Relaxed structures from a DFT study of an interstitial O2 molecule in amorphous In-Zn oxide (In:Zn = 1:5)

They can include metastable forms and reference structures, such as a clean host or a free molecule. Learned potentials proposed many of the starting structures, and made any amorphous part.

A periodic cell (In12O80Zn60, net moment 2 μB), relaxed in r2SCAN:
152
Lattice="12.2209 0 0 0 12.2209 0 0 0 12.2209" pbc="T T T"
O 5.293 6.773 0.032
Zn 7.627 1.14 0.086
Zn 3.574 5.835 0.344
In 4.928 11.634 0.252
O 5.584 1.689 0.454
Zn 10.332 6.063 0.505
O 2.906 3.983 0.648
Zn 6.624 5.448 0.629
O 0.361 10.224 0.646
O 11.936 0.713 0.743
Zn 3.546 2.144 0.704
O 0.025 5.672 0.698
Zn 10.257 1.901 0.822
In 10.689 11.167 0.863
Zn 1.474 11.844 0.852
Zn 0.177 3.728 1.109
O 10.355 7.984 1.068
O 9.111 0.256 1.198
Zn 1.112 8.479 1.203
O 7.102 9.197 1.232
O 8.447 5.851 1.293
O 2.994 7.617 1.314
In 5.001 8.502 1.291
Zn 8.401 7.83 1.628
O 5.436 4.703 1.97
O 7.92 2.736 2.068
O 10.676 3.259 2.118
O 4.91 10.636 2.124
In 5.873 2.74 2.376
Zn 2.921 4.236 2.627
Zn 9.011 4.42 2.598
O 3.739 2.384 2.671
Zn 0.19 5.856 2.7
O 1.982 11.817 2.735
Zn 8.564 1.052 2.861
O 0.983 4.085 2.947
Zn 6.645 10.202 2.913
O 10.817 10.521 2.942
O 0.629 7.791 2.968
O 5.697 7.581 3.095
Zn 2.618 7.56 3.335
In 10.785 8.237 3.301
Zn 3.501 10.816 3.417
Zn 5.137 5.814 3.522
O 10.65 6.091 3.515
O 8.716 8.7 3.471
Zn 0.197 11.494 3.511
O 7.473 11.815 3.529
O 3.145 5.786 3.793
Zn 9.09 10.703 3.843
Zn 11.177 2.436 3.882
In 2.552 1.331 4.019
O 0.435 1.19 4.227
Zn 7.126 7.937 4.343
O 2.979 9.177 4.295
O 6.178 2.197 4.405
O 9.542 1.457 4.48
O 8.474 4.573 4.559
Zn 6.061 0.241 4.737
O 4.067 0.005 4.753
Zn 8.026 2.724 4.871
Zn 1.08 4.094 4.934
O 6.327 9.694 4.905
Zn 10.281 5.2 5.19
O 5.269 4.913 5.254
O 2.68 3.011 5.371
O 0.368 10.816 5.359
Zn 4.719 3.073 5.452
O 11.438 3.643 5.46
Zn 4.593 9.081 5.456
O 10.856 8.269 5.561
Zn 7.077 5.192 5.836
Zn 3.397 5.694 5.842
O 9.253 10.935 5.765
Zn 0.203 7.304 5.936
Zn 1.9 9.852 5.863
Zn 0.641 0.442 6.042
O 1.212 5.772 5.952
O 7.434 7.119 6.066
Zn 10.985 10.117 6.265
O 4.154 7.407 6.421
In 9.326 0.628 6.554
Zn 9.265 7.579 6.636
O 6.351 12.084 6.649
In 7.389 10.283 6.707
O 8.266 2.346 6.794
O 3.533 10.138 6.873
In 4.216 12.129 7.023
O 2.224 0.698 7.103
O 11.315 0.957 7.101
O 10.012 5.796 7.148
O 4.707 2.102 7.177
Zn 11.481 2.889 7.25
O 1.265 8.381 7.244
Zn 5.868 7.257 7.306
Zn 8.979 4.077 7.641
In 2.714 2.683 7.731
O 7.083 4.441 7.675
O 3.088 4.83 7.667
Zn 6.518 2.482 7.766
Zn 1.121 5.274 7.85
Zn 3.167 8.382 7.803
O 8.946 9.179 7.819
O 6.109 9.142 7.897
O 11.558 10.565 8.073
O 0.801 3.378 8.295
Zn 0.07 0.123 8.64
Zn 0.108 8.827 8.634
O 8.516 12.008 8.611
O 10.188 3.146 8.824
O 5.466 6.394 9.026
Zn 7.671 8.413 9.062
Zn 3.718 5.73 9.196
O 4.708 11.842 9.248
In 10.262 6.423 9.304
Zn 6.947 5.241 9.423
O 0.052 5.806 9.38
Zn 5.051 9.924 9.448
In 9.913 10.591 9.406
Zn 6.681 0.069 9.466
O 8.257 6.662 9.473
O 6.937 1.973 9.594
O 3.72 8.37 9.615
Zn 9.337 1.491 9.662
O 1.393 0.896 9.763
O 10.887 8.409 9.77
Zn 11.63 3.893 9.969
O 0.994 10.485 10.025
O 10.858 0.277 10.082
Zn 3.226 0.656 10.115
O 3.737 2.618 10.11
O 2.214 10.583 10.164
O 6.649 9.131 10.496
Zn 5.454 7.596 10.553
Zn 5.603 2.752 10.775
O 2.679 5.582 10.762
Zn 2.294 3.614 10.969
O 10.157 5.1 11.011
Zn 0.09 1.199 11.116
Zn 8.63 4.016 11.245
O 6.742 4.361 11.169
Zn 0.84 6.17 11.181
Zn 2.764 8.684 11.276
O 9.076 2.2 11.513
O 0.434 3.149 11.452
O 0.973 8.072 11.466
O 9.66 10.164 11.491
O 6.789 11.78 11.475
Zn 11.251 8.729 11.679
Zn 7.715 10.064 11.825
O 4.261 9.724 11.874
O 3.065 0.407 12.19

A periodic cell (In12O80Zn60, net moment 2 μB), relaxed in HSE06:
152
Lattice="12.2209 0 0 0 12.2209 0 0 0 12.2209" pbc="T T T"
O 3.09 0.374 0
O 5.264 6.782 0.038
Zn 7.65 1.074 0.115
Zn 3.531 5.872 0.35
In 4.927 11.619 0.284
O 5.676 1.639 0.54
Zn 10.326 6.082 0.513
Zn 3.619 2.208 0.587
Zn 6.605 5.472 0.65
O 0.341 10.207 0.63
O 11.944 0.686 0.726
O 2.854 4.058 0.695
O 0.013 5.682 0.694
Zn 10.277 1.88 0.83
Zn 1.489 11.816 0.843
In 10.695 11.157 0.87
Zn 0.188 3.747 1.108
O 10.352 7.999 1.076
O 9.131 0.244 1.221
Zn 1.097 8.47 1.222
O 7.098 9.179 1.223
O 8.45 5.847 1.299
O 2.984 7.636 1.341
In 4.99 8.502 1.294
Zn 8.405 7.828 1.64
O 5.461 4.678 1.988
O 10.684 3.254 2.107
O 4.925 10.613 2.137
O 7.93 2.744 2.175
In 5.877 2.725 2.401
O 3.733 2.366 2.613
Zn 2.91 4.215 2.649
Zn 9.003 4.421 2.616
Zn 0.165 5.869 2.692
O 1.976 11.768 2.733
Zn 8.561 1.031 2.88
Zn 6.66 10.171 2.915
O 10.81 10.508 2.94
O 0.966 4.106 2.952
O 0.612 7.797 2.993
O 5.711 7.573 3.088
Zn 2.61 7.555 3.341
In 10.773 8.238 3.319
Zn 3.51 10.8 3.421
Zn 5.128 5.809 3.514
O 10.64 6.108 3.53
O 8.71 8.697 3.48
Zn 0.202 11.455 3.514
O 7.482 11.785 3.534
O 3.144 5.783 3.805
In 2.554 1.306 3.942
Zn 11.172 2.423 3.873
Zn 9.101 10.689 3.878
O 0.449 1.178 4.185
O 2.983 9.167 4.307
O 6.17 2.173 4.416
Zn 7.124 7.926 4.36
O 9.541 1.445 4.496
O 8.464 4.582 4.588
O 4.059 0.015 4.736
Zn 6.06 0.217 4.729
Zn 8.027 2.726 4.855
Zn 1.052 4.119 4.91
O 6.336 9.681 4.92
Zn 10.269 5.199 5.198
O 2.674 3 5.294
O 5.265 4.902 5.254
Zn 4.735 3.061 5.445
O 11.424 3.637 5.445
O 0.348 10.789 5.367
Zn 4.595 9.073 5.463
O 10.847 8.275 5.582
Zn 3.404 5.701 5.84
O 9.251 10.944 5.797
Zn 7.063 5.195 5.856
Zn 0.213 7.323 5.93
Zn 1.906 9.858 5.865
Zn 0.589 0.426 5.992
O 1.198 5.771 5.956
O 7.427 7.118 6.087
Zn 10.978 10.119 6.327
O 4.16 7.401 6.441
In 9.292 0.638 6.558
O 6.339 12.073 6.644
Zn 9.253 7.583 6.665
In 7.386 10.283 6.712
O 8.239 2.35 6.789
O 3.552 10.148 6.852
O 2.197 0.669 7.026
In 4.212 12.135 7.011
O 11.285 0.95 7.074
O 4.658 2.108 7.2
Zn 11.428 2.887 7.232
O 10.005 5.795 7.16
O 1.264 8.38 7.249
Zn 5.867 7.268 7.337
In 2.61 2.668 7.489
Zn 8.948 4.085 7.642
O 3.071 4.777 7.647
O 7.057 4.443 7.699
Zn 6.492 2.497 7.785
Zn 1.106 5.252 7.843
Zn 3.173 8.391 7.8
O 8.954 9.207 7.837
O 6.123 9.152 7.903
O 11.604 10.57 8.143
O 0.785 3.345 8.23
Zn 0.056 0.211 8.631
Zn 0.073 8.794 8.622
O 8.521 12.022 8.617
O 10.17 3.158 8.818
O 5.439 6.394 9.048
Zn 7.682 8.441 9.084
Zn 3.738 5.631 9.179
O 2.135 10.728 9.175
O 4.71 11.871 9.227
In 10.256 6.414 9.307
Zn 6.946 5.276 9.441
O 0.038 5.778 9.37
O 8.264 6.677 9.43
Zn 5.054 9.951 9.437
In 9.935 10.644 9.414
Zn 6.678 0.079 9.48
O 6.962 1.979 9.6
O 3.708 8.444 9.617
Zn 9.31 1.517 9.674
O 1.439 0.881 9.767
O 10.887 8.376 9.782
Zn 11.603 3.893 9.968
O 10.862 0.322 10.071
O 1.47 10.342 10.092
Zn 3.283 0.74 10.164
O 6.622 9.125 10.499
O 3.838 2.603 10.561
Zn 5.384 7.621 10.555
O 2.67 5.598 10.734
Zn 5.739 2.76 10.886
Zn 2.273 3.667 11.016
O 10.158 5.123 11.012
Zn 0.125 1.194 11.112
O 6.799 4.399 11.193
Zn 0.825 6.175 11.165
Zn 8.665 4.018 11.312
Zn 2.733 8.715 11.269
O 0.419 3.152 11.439
O 9.066 2.191 11.546
O 0.966 8.058 11.49
O 9.662 10.189 11.477
O 6.768 11.757 11.475
Zn 11.252 8.744 11.68
Zn 7.707 10.045 11.817
O 4.213 9.736 11.908

A periodic cell (In12O80Zn60, charge -1, net moment 1 μB), relaxed in r2SCAN:
152
Lattice="12.2209 0 0 0 12.2209 0 0 0 12.2209" pbc="T T T"
O 3.172 0.38 0.043
Zn 7.749 1.036 0.022
O 5.277 6.745 0.033
In 5.027 11.618 0.32
Zn 3.528 5.858 0.366
Zn 10.36 6.076 0.45
O 12.063 0.692 0.553
O 5.832 1.582 0.598
Zn 3.646 2.236 0.594
Zn 6.653 5.463 0.643
O 0.069 5.742 0.65
Zn 10.432 1.919 0.725
O 2.716 4.071 0.721
O 0.411 10.191 0.685
In 10.764 11.191 0.786
Zn 1.564 11.796 0.792
Zn 0.355 3.802 1.039
O 10.363 8.007 1.011
O 9.227 0.32 1.185
Zn 1.195 8.43 1.183
O 7.121 9.207 1.187
O 8.482 5.886 1.262
In 5.001 8.472 1.305
O 3.011 7.579 1.409
Zn 8.402 7.837 1.586
O 5.439 4.654 1.931
O 10.776 3.297 1.995
O 4.957 10.592 2.173
In 5.926 2.715 2.427
O 8.002 2.859 2.359
O 3.753 2.375 2.595
Zn 9.116 4.537 2.63
Zn 2.934 4.219 2.668
Zn 0.171 5.849 2.673
O 2.033 11.752 2.702
Zn 8.642 1.073 2.84
Zn 6.714 10.179 2.898
O 10.809 10.515 2.861
O 0.984 4.116 2.976
O 5.791 7.493 3.046
O 0.616 7.77 2.968
In 10.776 8.232 3.239
O 10.59 6.053 3.428
Zn 2.602 7.518 3.385
O 8.714 8.718 3.438
Zn 3.539 10.777 3.443
Zn 0.24 11.409 3.389
Zn 5.162 5.756 3.508
O 7.497 11.839 3.48
Zn 11.2 2.477 3.771
O 3.187 5.76 3.829
Zn 9.125 10.737 3.801
In 2.555 1.296 3.927
O 0.42 1.165 4.048
Zn 7.157 7.9 4.332
O 2.996 9.143 4.313
O 9.592 1.479 4.475
O 6.139 2.189 4.465
O 8.474 4.648 4.625
O 4.08 0.01 4.745
Zn 6.085 0.233 4.721
Zn 8.04 2.767 4.779
Zn 1.088 4.102 4.94
O 6.332 9.664 4.868
Zn 10.286 5.242 5.188
O 0.341 10.744 5.237
O 2.638 2.928 5.347
O 5.264 4.859 5.263
O 11.428 3.666 5.367
Zn 4.67 3.03 5.515
O 10.836 8.214 5.497
Zn 4.609 9.046 5.466
O 9.248 10.947 5.725
Zn 0.461 0.415 5.841
Zn 7.054 5.188 5.868
Zn 3.428 5.664 5.861
O 1.251 5.796 5.918
Zn 0.233 7.338 5.911
Zn 1.898 9.887 5.862
O 7.43 7.125 6.077
Zn 10.967 10.066 6.201
In 9.296 0.652 6.526
O 4.177 7.373 6.452
Zn 9.264 7.566 6.639
In 7.402 10.258 6.644
O 6.371 12.07 6.637
O 8.204 2.368 6.742
O 3.559 10.132 6.842
O 2.053 0.542 6.965
In 4.195 12.119 7.008
O 11.294 0.97 7.051
Zn 11.363 2.898 7.14
O 10.028 5.79 7.144
O 1.291 8.382 7.191
O 4.582 2.059 7.263
Zn 5.887 7.251 7.346
Zn 8.927 4.08 7.628
In 2.481 2.529 7.665
O 7.034 4.456 7.717
O 3.081 4.696 7.66
Zn 6.463 2.498 7.769
Zn 1.159 5.326 7.808
Zn 3.168 8.385 7.799
O 8.965 9.196 7.789
O 6.135 9.149 7.861
O 11.595 10.567 7.938
O 0.665 3.465 8.138
Zn 0.4 0.097 8.474
O 8.632 12.078 8.636
Zn 0.298 8.979 8.698
O 10.162 3.166 8.798
Zn 3.784 5.603 9.142
O 5.47 6.406 9.068
Zn 7.693 8.444 9.051
O 4.764 11.864 9.197
O 0.119 5.872 9.342
In 10.334 6.501 9.26
O 1.48 10.613 9.298
In 10.047 10.611 9.329
Zn 6.746 0.095 9.429
O 8.319 6.695 9.397
Zn 5.099 9.963 9.392
O 1.709 1.308 9.524
Zn 6.991 5.299 9.466
Zn 9.573 1.433 9.61
O 6.928 1.995 9.575
O 3.736 8.489 9.592
O 10.98 8.478 9.738
O 11.159 0.261 9.939
Zn 11.679 3.945 9.852
Zn 3.372 0.652 10.221
O 2.12 10.86 10.43
O 6.641 9.1 10.473
Zn 5.324 7.649 10.58
O 2.736 5.563 10.716
O 3.937 2.573 10.759
Zn 0.303 1.261 10.934
Zn 5.824 2.764 10.93
O 10.225 5.143 10.94
Zn 2.329 3.64 10.969
Zn 8.774 3.96 11.14
Zn 0.921 6.226 11.13
Zn 2.692 9.03 11.145
O 6.91 4.388 11.2
O 9.179 2.136 11.443
O 0.453 3.195 11.354
O 1.035 8.122 11.424
O 9.702 10.236 11.422
O 6.838 11.738 11.411
Zn 11.318 8.746 11.659
Zn 7.76 10.021 11.757
O 4.306 9.723 11.931

A periodic cell (In12O80Zn60, charge -1, net moment 1 μB), relaxed in HSE06:
152
Lattice="12.2209 0 0 0 12.2209 0 0 0 12.2209" pbc="T T T"
O 3.185 0.369 0.042
O 5.28 6.753 0.029
Zn 7.743 1.039 0.052
In 5.016 11.597 0.315
Zn 3.526 5.871 0.355
Zn 10.357 6.085 0.45
O 12.06 0.682 0.546
O 5.823 1.598 0.608
Zn 3.674 2.229 0.597
Zn 6.647 5.46 0.636
O 0.063 5.74 0.649
Zn 10.426 1.904 0.729
O 2.748 4.075 0.723
O 0.399 10.189 0.672
In 10.767 11.189 0.793
Zn 1.559 11.802 0.801
Zn 0.334 3.806 1.043
O 10.368 8.011 1.012
O 9.236 0.309 1.192
Zn 1.18 8.425 1.183
O 7.124 9.194 1.182
O 8.482 5.877 1.264
In 5.008 8.464 1.305
O 3.014 7.591 1.404
Zn 8.415 7.834 1.591
O 5.462 4.65 1.946
O 10.769 3.284 2.001
O 4.958 10.591 2.163
O 7.992 2.833 2.346
In 5.926 2.719 2.433
O 3.755 2.373 2.606
Zn 9.096 4.516 2.626
Zn 2.924 4.212 2.668
Zn 0.159 5.854 2.668
O 2.03 11.756 2.704
Zn 8.632 1.058 2.845
Zn 6.707 10.166 2.893
O 10.813 10.513 2.86
O 0.978 4.123 2.971
O 5.787 7.503 3.047
O 0.612 7.775 2.971
In 10.778 8.229 3.244
O 10.59 6.067 3.437
Zn 2.604 7.528 3.376
O 8.722 8.712 3.438
Zn 3.54 10.783 3.432
Zn 0.242 11.407 3.408
Zn 5.151 5.763 3.503
O 7.5 11.818 3.477
Zn 11.202 2.465 3.782
O 3.182 5.764 3.824
Zn 9.129 10.721 3.812
In 2.561 1.295 3.925
O 0.439 1.166 4.055
Zn 7.159 7.903 4.334
O 3.001 9.152 4.313
O 9.59 1.465 4.474
O 6.144 2.182 4.456
O 8.474 4.627 4.62
O 4.072 0.015 4.74
Zn 6.084 0.227 4.715
Zn 8.045 2.75 4.787
Zn 1.085 4.105 4.935
O 6.339 9.659 4.873
Zn 10.283 5.229 5.182
O 2.637 2.924 5.34
O 5.261 4.857 5.258
O 0.341 10.748 5.251
O 11.428 3.659 5.372
Zn 4.67 3.026 5.505
O 10.836 8.219 5.495
Zn 4.607 9.054 5.472
O 9.243 10.959 5.733
Zn 0.474 0.414 5.847
Zn 7.051 5.18 5.862
Zn 3.428 5.667 5.859
O 1.24 5.796 5.92
Zn 0.237 7.35 5.918
Zn 1.905 9.889 5.86
O 7.426 7.111 6.072
Zn 10.96 10.067 6.211
In 9.309 0.651 6.526
O 4.173 7.377 6.452
Zn 9.256 7.566 6.643
In 7.401 10.265 6.64
O 6.359 12.057 6.627
O 8.217 2.354 6.745
O 3.564 10.149 6.843
O 2.068 0.55 6.966
O 11.295 0.966 7.043
In 4.201 12.127 7.003
Zn 11.376 2.891 7.147
O 10.033 5.795 7.142
O 1.287 8.394 7.197
O 4.583 2.058 7.257
Zn 5.882 7.255 7.343
In 2.489 2.527 7.647
Zn 8.932 4.083 7.625
O 7.042 4.446 7.712
O 3.082 4.691 7.664
Zn 6.472 2.493 7.774
Zn 1.158 5.305 7.804
Zn 3.167 8.4 7.788
O 6.144 9.148 7.846
O 8.962 9.211 7.776
O 11.581 10.572 7.951
O 0.683 3.446 8.136
Zn 0.39 0.111 8.483
O 8.629 12.079 8.642
Zn 0.275 8.983 8.695
O 10.167 3.172 8.794
Zn 7.704 8.452 9.041
Zn 3.792 5.59 9.147
O 5.468 6.412 9.071
O 4.77 11.865 9.191
O 0.107 5.862 9.334
In 10.333 6.498 9.26
In 10.046 10.637 9.333
O 8.327 6.698 9.361
Zn 5.096 9.96 9.36
O 1.437 10.618 9.35
Zn 6.744 0.097 9.457
O 1.71 1.301 9.525
Zn 6.992 5.313 9.452
Zn 9.56 1.446 9.615
O 6.924 1.992 9.58
O 3.743 8.49 9.581
O 10.967 8.465 9.737
O 11.147 0.28 9.935
Zn 11.678 3.949 9.853
Zn 3.381 0.672 10.219
O 2.143 10.838 10.412
O 6.652 9.12 10.454
Zn 5.339 7.668 10.578
O 2.729 5.568 10.713
O 3.939 2.582 10.761
Zn 0.301 1.267 10.93
Zn 5.829 2.77 10.936
O 10.213 5.158 10.936
Zn 2.333 3.648 10.99
Zn 0.912 6.23 11.12
Zn 2.707 9.005 11.142
Zn 8.775 3.963 11.162
O 6.913 4.398 11.187
O 0.45 3.199 11.358
O 1.035 8.119 11.428
O 9.709 10.252 11.417
O 6.824 11.744 11.441
O 9.168 2.138 11.454
Zn 11.319 8.763 11.652
Zn 7.756 10.026 11.76
O 4.314 9.702 11.941

A periodic cell (In12O80Zn60, charge -2), relaxed in r2SCAN:
152
Lattice="12.2209 0 0 0 12.2209 0 0 0 12.2209" pbc="T T T"
Zn 7.69 1.157 0.026
O 5.301 6.781 0.001
Zn 3.546 5.893 0.312
In 5.016 11.593 0.29
O 5.731 1.781 0.426
Zn 10.374 6.116 0.446
O 12.013 0.636 0.561
Zn 3.668 2.197 0.648
Zn 6.646 5.478 0.606
Zn 1.53 11.676 0.606
Zn 10.389 1.88 0.731
O 2.936 3.998 0.655
O 0.068 5.724 0.669
O 0.291 10.096 0.769
In 10.695 11.158 0.835
O 10.353 8.019 1.019
Zn 0.222 3.778 1.073
O 9.169 0.311 1.17
Zn 1.21 8.377 1.2
O 7.119 9.201 1.176
O 8.486 5.867 1.251
In 4.998 8.469 1.303
O 3.03 7.536 1.446
Zn 8.407 7.833 1.582
O 10.74 3.237 2.048
O 5.492 4.718 1.967
O 7.997 2.801 2.167
O 4.973 10.641 2.171
In 5.947 2.768 2.391
O 3.822 2.37 2.607
Zn 2.959 4.21 2.639
Zn 9.098 4.483 2.599
O 2.024 11.757 2.564
Zn 0.194 5.844 2.694
Zn 8.621 1.072 2.84
O 1.011 4.097 2.92
Zn 6.713 10.166 2.893
O 10.796 10.522 2.92
O 0.632 7.754 2.999
O 5.764 7.54 3.072
In 10.788 8.23 3.242
O 10.606 6.045 3.433
Zn 2.619 7.505 3.421
O 8.715 8.704 3.438
Zn 3.494 10.773 3.382
Zn 0.265 11.41 3.372
Zn 5.159 5.794 3.535
O 7.491 11.833 3.476
In 2.554 1.288 3.85
Zn 11.211 2.434 3.828
O 3.18 5.734 3.842
Zn 9.104 10.73 3.826
O 0.44 1.13 4.074
Zn 7.159 7.908 4.345
O 3.015 9.153 4.304
O 6.168 2.183 4.426
O 9.579 1.468 4.472
O 8.503 4.57 4.582
Zn 6.059 0.223 4.693
O 4.043 12.211 4.713
Zn 8.034 2.713 4.849
Zn 1.14 4.084 4.935
O 6.362 9.679 4.872
O 2.674 2.916 5.206
Zn 10.313 5.209 5.175
O 0.416 10.783 5.24
O 5.293 4.846 5.25
O 11.477 3.647 5.394
Zn 4.636 3.022 5.472
O 10.848 8.231 5.493
Zn 4.634 9.076 5.474
O 9.275 10.96 5.736
Zn 7.088 5.156 5.832
Zn 0.62 0.439 5.904
Zn 3.443 5.63 5.876
O 1.229 5.778 5.94
Zn 1.921 9.845 5.876
Zn 0.206 7.313 5.976
O 7.437 7.083 6.061
Zn 11.02 10.083 6.168
O 4.181 7.372 6.396
In 9.396 0.649 6.555
Zn 9.263 7.58 6.631
O 6.339 12.057 6.608
In 7.43 10.287 6.66
O 8.258 2.338 6.782
O 3.573 10.125 6.86
O 11.383 0.99 7.043
In 4.184 12.135 6.966
O 2.114 0.609 7.139
O 10.045 5.806 7.112
O 4.645 2.057 7.206
Zn 11.497 2.907 7.197
O 1.277 8.391 7.226
Zn 5.868 7.188 7.33
Zn 8.97 4.101 7.625
O 3.116 4.695 7.62
O 7.07 4.445 7.695
Zn 6.493 2.479 7.752
Zn 1.23 5.295 7.847
Zn 3.163 8.295 7.779
O 6.151 9.097 7.8
O 8.963 9.19 7.782
O 11.569 10.601 7.91
In 2.68 2.539 8.055
O 0.759 3.436 8.276
Zn 0.408 0.076 8.564
O 8.589 12.045 8.619
O 10.196 3.195 8.786
Zn 0.361 9.093 8.762
Zn 7.693 8.454 9.048
O 5.422 6.367 9.056
O 4.758 11.844 9.181
Zn 3.959 5.151 9.286
O 0.115 5.868 9.333
In 10.356 6.542 9.253
Zn 5.101 9.944 9.252
Zn 7.003 5.328 9.43
O 8.335 6.707 9.373
In 10.073 10.648 9.352
Zn 6.733 0.083 9.459
Zn 9.464 1.506 9.602
O 6.936 1.982 9.576
O 3.723 8.559 9.554
O 1.733 1.294 9.695
O 10.987 8.5 9.746
O 0.959 10.691 9.762
O 11.046 0.377 9.911
Zn 11.679 3.961 9.892
O 3.928 3.188 9.987
Zn 3.171 0.163 10.183
O 6.603 9.129 10.437
Zn 5.253 7.655 10.524
O 2.717 5.629 10.739
Zn 5.689 2.824 10.784
O 1.983 10.897 10.796
O 10.221 5.174 10.945
Zn 0.215 1.261 10.964
Zn 2.305 3.65 11.005
Zn 0.914 6.226 11.122
Zn 2.656 9.069 11.084
Zn 8.741 4.034 11.191
O 6.869 4.412 11.157
O 0.44 3.195 11.421
O 9.666 10.25 11.421
O 9.154 2.205 11.458
O 1.049 8.095 11.471
O 6.83 11.784 11.459
Zn 11.372 8.8 11.66
Zn 7.731 10.031 11.737
O 4.27 9.708 11.969
O 3.24 0.46 12.207

A periodic cell (In12O80Zn60, charge -2), relaxed in HSE06:
152
Lattice="12.2209 0 0 0 12.2209 0 0 0 12.2209" pbc="T T T"
Zn 7.678 1.175 0.056
Zn 3.548 5.89 0.311
In 5.003 11.533 0.281
O 5.741 1.841 0.419
Zn 10.365 6.122 0.447
O 12.014 0.628 0.558
Zn 6.646 5.472 0.596
Zn 1.525 11.671 0.617
Zn 10.382 1.866 0.735
Zn 3.705 2.181 0.651
O 2.959 3.986 0.658
O 0.056 5.727 0.665
O 0.28 10.094 0.759
In 10.7 11.158 0.841
O 10.353 8.024 1.022
Zn 0.206 3.786 1.075
O 9.178 0.3 1.174
Zn 1.198 8.366 1.196
O 7.117 9.185 1.168
O 8.487 5.857 1.256
In 5.001 8.441 1.308
O 3.03 7.534 1.446
Zn 8.417 7.832 1.588
O 10.732 3.227 2.05
O 5.514 4.718 1.977
O 7.985 2.77 2.162
O 4.965 10.62 2.161
In 5.946 2.777 2.397
O 3.831 2.353 2.606
Zn 2.947 4.186 2.649
Zn 9.076 4.459 2.594
O 2.02 11.755 2.569
Zn 0.18 5.852 2.686
Zn 8.612 1.05 2.843
O 1.001 4.108 2.912
Zn 6.703 10.15 2.886
O 10.801 10.523 2.92
O 0.626 7.762 2.996
O 5.766 7.542 3.073
In 10.789 8.23 3.248
O 10.61 6.065 3.446
Zn 2.615 7.509 3.415
O 8.721 8.703 3.437
Zn 3.493 10.773 3.379
Zn 0.266 11.413 3.396
Zn 5.146 5.796 3.531
O 7.49 11.808 3.472
In 2.563 1.284 3.842
Zn 11.213 2.423 3.836
O 3.175 5.733 3.836
Zn 9.108 10.715 3.837
O 0.46 1.133 4.083
Zn 7.162 7.91 4.348
O 3.016 9.156 4.31
O 6.173 2.177 4.416
O 9.578 1.454 4.469
O 8.506 4.551 4.578
Zn 6.059 0.221 4.689
O 4.035 12.213 4.71
Zn 8.04 2.697 4.853
Zn 1.136 4.089 4.927
O 6.365 9.671 4.874
O 2.683 2.929 5.153
O 5.293 4.844 5.247
Zn 10.314 5.197 5.167
O 0.417 10.793 5.262
O 11.478 3.638 5.399
Zn 4.634 3.02 5.468
O 10.848 8.242 5.493
Zn 4.631 9.082 5.484
O 9.27 10.976 5.744
Zn 7.089 5.149 5.825
Zn 0.63 0.448 5.916
Zn 3.444 5.628 5.873
O 1.215 5.78 5.941
Zn 1.926 9.848 5.877
Zn 0.206 7.326 5.99
O 7.434 7.072 6.055
Zn 11.014 10.088 6.185
O 4.175 7.373 6.398
In 9.406 0.651 6.553
Zn 9.255 7.58 6.635
In 7.427 10.291 6.649
O 6.328 12.043 6.599
O 8.269 2.326 6.783
O 3.579 10.143 6.865
O 11.38 0.987 7.042
In 4.186 12.149 6.961
O 2.133 0.632 7.143
O 10.054 5.814 7.109
O 4.645 2.058 7.205
Zn 11.511 2.899 7.207
O 1.27 8.407 7.234
Zn 5.863 7.187 7.326
Zn 8.979 4.104 7.619
O 3.114 4.687 7.621
O 7.083 4.441 7.688
Zn 6.5 2.481 7.756
Zn 1.225 5.273 7.837
Zn 3.156 8.302 7.769
O 6.16 9.095 7.78
O 8.959 9.209 7.764
O 11.558 10.609 7.928
In 2.697 2.539 8.088
O 0.773 3.421 8.284
Zn 0.406 0.079 8.579
O 8.591 12.053 8.636
O 10.199 3.2 8.784
Zn 0.346 9.107 8.771
Zn 7.701 8.469 9.036
O 5.417 6.376 9.06
Zn 5.092 9.939 9.204
O 4.761 11.84 9.178
Zn 3.949 5.162 9.286
O 0.105 5.864 9.323
In 10.357 6.545 9.253
O 8.346 6.719 9.329
Zn 7.006 5.353 9.412
In 10.072 10.674 9.36
Zn 6.728 0.089 9.491
O 3.724 8.561 9.542
Zn 9.466 1.511 9.606
O 6.925 1.983 9.578
O 1.742 1.286 9.702
O 10.974 8.496 9.745
O 0.966 10.694 9.784
O 11.052 0.386 9.912
Zn 11.678 3.969 9.889
O 3.921 3.194 9.987
Zn 3.172 0.149 10.189
O 6.612 9.158 10.415
Zn 5.266 7.682 10.526
O 2.709 5.633 10.745
Zn 5.695 2.847 10.786
O 1.975 10.884 10.786
O 10.209 5.194 10.936
Zn 0.219 1.27 10.968
Zn 2.306 3.665 11.022
O 6.886 4.433 11.135
Zn 0.904 6.232 11.112
Zn 2.657 9.057 11.072
Zn 8.749 4.027 11.188
O 0.433 3.201 11.421
O 9.671 10.267 11.418
O 9.149 2.202 11.463
O 1.044 8.095 11.47
O 6.81 11.793 11.499
Zn 11.369 8.812 11.655
Zn 7.729 10.039 11.741
O 4.273 9.662 11.976
O 3.269 0.434 12.211
O 5.303 6.78 12.216
